Relaxed point defects in SiZnAl2N4 (Pmc21)

Each is one defect in a periodic cell, named by the atoms that it adds and removes. Nearby atoms may have rearranged, and its site needn't be the most stable one. Unless it was free, the lattice is the bulk crystal's, which may come from another functional.

One N vacancy (Al32N63Si16Zn16, charge +2, atomic moments summing to 0.4 μB), relaxed in r2SCAN:
127
Lattice="-6.2359 0 10.0377 -6.2359 0 -10.0377 -6.2359 -10.5643 0" pbc="T T T"
N -6.236 -0.08 -8.272
N -7.962 -2.596 -8.164
N -10.755 -7.881 -8.141
N -9.355 -5.134 -7.975
Zn -12.472 -8.754 -7.68
Al -10.915 -6.09 -7.534
Si -9.36 -3.439 -7.534
Al -7.806 -0.831 -7.548
N -9.337 -8.631 -5.777
N -9.363 -3.338 -5.783
N -7.645 -0.848 -5.652
N -4.828 -0.849 -5.652
N -11.093 -6.121 -5.644
N -7.621 -6.127 -5.638
N -6.236 -3.585 -5.515
Al -10.724 -7.774 -4.963
Si -6.236 -5.263 -5.015
Zn -9.327 -5.221 -5.01
Al -7.802 -2.656 -5.027
Si -6.237 -0.192 -4.972
N -12.471 -10.431 -3.306
N -12.472 -5.207 -3.266
N -6.236 -5.202 -3.268
N -4.516 -2.683 -3.15
N -14.195 -7.969 -3.135
N -10.749 -7.968 -3.135
N -7.962 -7.975 -3.141
N -10.748 -2.691 -3.146
N -7.957 -2.684 -3.15
N -9.355 -5.431 -2.963
N -9.354 -0.15 -2.962
N -3.118 -0.15 -2.962
Al -14.051 -9.74 -2.495
Al -10.892 -9.739 -2.494
Al -7.787 -9.749 -2.497
Zn -12.472 -7.071 -2.501
Si -9.335 -7.113 -2.486
Zn -6.236 -7.082 -2.512
Al -10.917 -4.457 -2.496
Al -7.79 -4.462 -2.497
Al -4.683 -4.461 -2.497
Si -9.359 -1.845 -2.504
Zn -6.237 -1.836 -2.505
Si -3.114 -1.846 -2.504
N -9.354 -1.946 -0.76
N -3.118 -1.946 -0.761
N -15.588 -7.228 -0.75
N -9.356 -7.227 -0.749
N -17.323 -9.722 -0.612
N -13.856 -9.719 -0.627
N -11.088 -9.719 -0.627
N -7.622 -9.722 -0.612
N -13.857 -4.442 -0.618
N -11.087 -4.442 -0.619
N -7.621 -4.439 -0.62
N -4.852 -4.439 -0.62
N -12.472 -6.981 -0.491
N -6.236 -6.982 -0.485
N -12.472 -1.698 -0.484
N -6.236 -1.689 -0.507
Al -14.019 -7.947 -0.003
Al -10.925 -7.947 -0.004
Al -7.79 -7.946 -0.019
Zn -15.588 -5.302 0.006
Si -12.472 -5.304 0.004
Zn -9.356 -5.302 0.006
Si -6.236 -5.301 0.001
Al -14.025 -2.669 -0.012
Al -10.919 -2.669 -0.012
Al -7.788 -2.664 -0.011
Al -4.684 -2.664 -0.011
Si -12.472 -0.027 -0.008
Zn -9.349 -0.034 0.001
Si -6.236 -0.018 -0.001
Zn -3.123 -0.034 0.001
N -6.236 -0.078 1.744
N -12.471 -5.364 1.752
N -6.236 -5.363 1.751
N -14.2 -7.874 1.877
N -10.744 -7.874 1.877
N -7.953 -7.881 1.897
N -10.747 -2.596 1.874
N -7.957 -2.592 1.87
N -4.516 -2.592 1.87
N -15.588 -10.416 2.063
N -9.356 -10.416 2.062
N -9.352 -5.134 2.062
Zn -12.472 -8.765 2.496
Si -15.58 -8.73 2.507
Si -9.365 -8.73 2.507
Al -14.026 -6.101 2.513
Al -10.917 -6.101 2.514
Al -7.792 -6.09 2.503
Zn -12.472 -3.484 2.491
Zn -6.236 -3.476 2.496
Si -9.348 -3.439 2.504
Al -10.902 -0.831 2.491
Al -7.785 -0.825 2.512
Al -4.686 -0.825 2.513
N -9.372 -8.632 4.26
N -9.344 -3.337 4.255
N -11.087 -6.128 4.4
N -7.615 -6.121 4.394
N -7.62 -0.846 4.397
N -4.854 -0.846 4.396
N -12.472 -8.877 4.523
N -6.236 -3.59 4.524
Zn -15.559 -10.543 5.039
Si -12.472 -10.55 5.023
Zn -9.386 -10.543 5.039
Al -13.994 -7.897 5.018
Al -10.95 -7.898 5.017
Zn -9.382 -5.222 5.028
Si -6.237 -5.247 5.034
Al -10.907 -2.656 5.01
Al -7.781 -2.616 5.012
Al -4.691 -2.617 5.011
Al -7.983 -7.776 5.075
N -12.472 -10.488 6.771
N -10.747 -7.974 6.897
N -7.961 -2.692 6.892
N -9.354 -5.431 7.075
Al -10.921 -9.748 7.54
Al -7.792 -4.458 7.542
Zn -6.236 -1.806 7.522
Si -9.373 -7.113 7.551
Al -10.918 -7.947 10.019
